Relaxed structures from a DFT study of these cases:
- solid C8H18Si2 (SMILES C[Si](C)(C)C#C[Si](C)(C)C); molecular crystal, 2 formula units per primitive cell
- gaseous C8H18Si2 (SMILES C[Si](C)(C)C#C[Si](C)(C)C); 2 formula units per primitive cell

They can include metastable forms, forms that only their symmetry keeps from distorting, and reference structures, such as a clean host or a free molecule. Many lattices were held, and may come from another functional.

The crystal (C8H18Si2), relaxed in rev-vdW-DF2 with the lattice free:
{"group": "P2_1/c", "cell": {"a": 6.017, "b": 10.316, "c": 9.551, "beta": 105.91}, "sites": [["C", "4e", 0.0307, 0.5284, 0.4519], ["C", "4e", 0.1447, 0.1548, 0.3425], ["C", "4e", 0.2738, 0.7327, 0.8858], ["C", "4e", 0.3223, 0.5054, 0.2419], ["H", "4e", 0.1026, 0.2232, 0.4203], ["H", "4e", 0.1621, 0.6713, 0.9324], ["H", "4e", 0.2246, 0.0677, 0.4022], ["H", "4e", 0.2375, 0.0866, 0.6994], ["H", "4e", 0.2742, 0.2017, 0.2971], ["H", "4e", 0.3208, 0.6761, 0.8001], ["H", "4e", 0.3792, 0.5524, 0.154], ["H", "4e", 0.4333, 0.7465, 0.4722], ["H", "4e", 0.4781, 0.0167, 0.8309], ["Si", "4e", 0.1214, 0.6142, 0.3072]]}

A free molecule (8 C, 18 H and 2 Si atoms), relaxed in rev-vdW-DF2:
28
pbc="F F F"
H 3.22 -1.336 2.895
H 2.218 0.138 2.904
H 3.312 -0.184 1.539
H 0.605 -3.077 3.271
H -0.367 -1.583 3.276
H -0.743 -2.884 2.122
H 2.651 -2.471 -0.49
H 2.551 -3.649 0.843
H 1.18 -3.45 -0.279
H -3.22 1.336 -2.895
H -2.218 -0.138 -2.904
H -3.312 0.184 -1.539
H -0.605 3.077 -3.271
H 0.367 1.583 -3.276
H 0.743 2.884 -2.122
H -2.651 2.471 0.49
H -2.551 3.649 -0.843
H -1.18 3.45 0.279
C 0.315 -0.398 0.346
C -0.315 0.398 -0.346
C 2.629 -0.656 2.261
C 0.078 -2.354 2.628
C 1.976 -2.912 0.259
C -2.629 0.656 -2.261
C -0.078 2.354 -2.628
C -1.976 2.912 -0.259
Si 1.257 -1.59 1.382
Si -1.257 1.59 -1.382

A free molecule (8 C, 18 H and 2 Si atoms), relaxed in rev-vdW-DF2:
28
pbc="F F F"
H 3.22 -1.282 2.92
H 2.225 0.196 2.894
H 3.316 -0.165 1.535
H 0.598 -3.003 3.341
H -0.365 -1.504 3.314
H -0.752 -2.829 2.19
H 2.637 -2.494 -0.439
H 2.537 -3.64 0.922
H 1.163 -3.462 -0.199
H -0.566 3.513 -2.807
H 0.482 3.355 -1.374
H 0.718 2.276 -2.769
H -3.217 1.736 0.112
H -3.102 3.166 -0.946
H -2.024 3.008 0.465
H -1.378 0.039 -3.387
H -2.687 1.248 -3.429
H -2.803 -0.159 -2.341
C 0.313 -0.391 0.354
C -0.313 0.391 -0.354
C 2.631 -0.615 2.27
C 0.073 -2.292 2.683
C 1.963 -2.915 0.323
C -0.042 2.79 -2.16
C -2.516 2.45 -0.346
C -2.11 0.581 -2.769
Si 1.253 -1.563 1.416
Si -1.253 1.563 -1.416
